CsCdP (P4/nmm)

This crystal was built from KCdP (P4/nmm; itself a constructed crystal) by replacing K by Cs.

Structure relaxed by r2SCAN in the program VASP. Also run on that structure: the hybrid HSE06 (Quantum ESPRESSO).

Computing times, on virtual CPUs of a shared Intel Xeon server
Method | k-points | One run
r2SCAN (VASP) | 6×6×3 | not given
mBJ (VASP) | 6×6×3 | not given
TM (VASP) | 6×6×3 | not given
HSE06 (Quantum ESPRESSO) | 3×3×2 | 2.3 min on 4 CPUs
r2SCANh (VASP) | 3×3×2 | not given
One run is the wall time to compute the 6-atom cell from scratch, at fixed geometry with those k-points, plus any analysis of its bands, orbitals and charges, which differs between methods.

The formation energy's elemental references include orthorhombic P. For the thermal conductivity, force constants were fitted to randomly displaced supercells, with k-meshes of their own, for the phonons' Boltzmann equation with three-phonon, four-phonon and isotope scattering. The crystal is perfect, ordered and at its 0 K volume, and conduction and scattering by electrons are left out. With r2SCAN or PBEsol, half of about 90 measured crystals came within a fifth and nine in ten within a factor of 2, not counting the softest and most anharmonic, for which no value is given. Heat that tunnels between modes is added, by Wigner's formula. Where no program gave Born charges under r2SCAN, PBEsol's were used, which in eleven tests changed a value by up to 4%. A learned potential lacks long-range dipole forces, and is typically 10 to 25% from DFT.

The crystal is tetragonal (P4/nmm). Its primitive cell in extended XYZ format, in Å:
6
Lattice="4.5645 0 0 0 4.5645 0 0 0 8.6611" pbc="T T T"
P 2.282 0 7.145
P 0 2.282 1.516
Cs 2.282 0 3.039
Cs 0 2.282 5.622
Cd 0 0 0
Cd 2.282 2.282 0

Band gap (eV): r2SCAN gives 0.69, HSE06 gives 0.94
Formation energy (eV/atom): r2SCAN gives −0.457
Volume per atom (Å³): r2SCAN gives 30.08
Mean lattice thermal conductivity at 300 K (W/(m K)): r2SCAN gives 2.14

In r2SCAN the gap is nearly direct; the valence edge is mainly P p; the conduction edge is mainly Cd s. All-electron LDA (VWN) in the program FLEUR disagrees on the band gap, giving 0.25 eV. Local-orbital BLYP in the program SIESTA disagrees on the volume per atom, giving 33.82 Å³.

At 0 K, r2SCAN finds no imaginary vibration at the zone centre.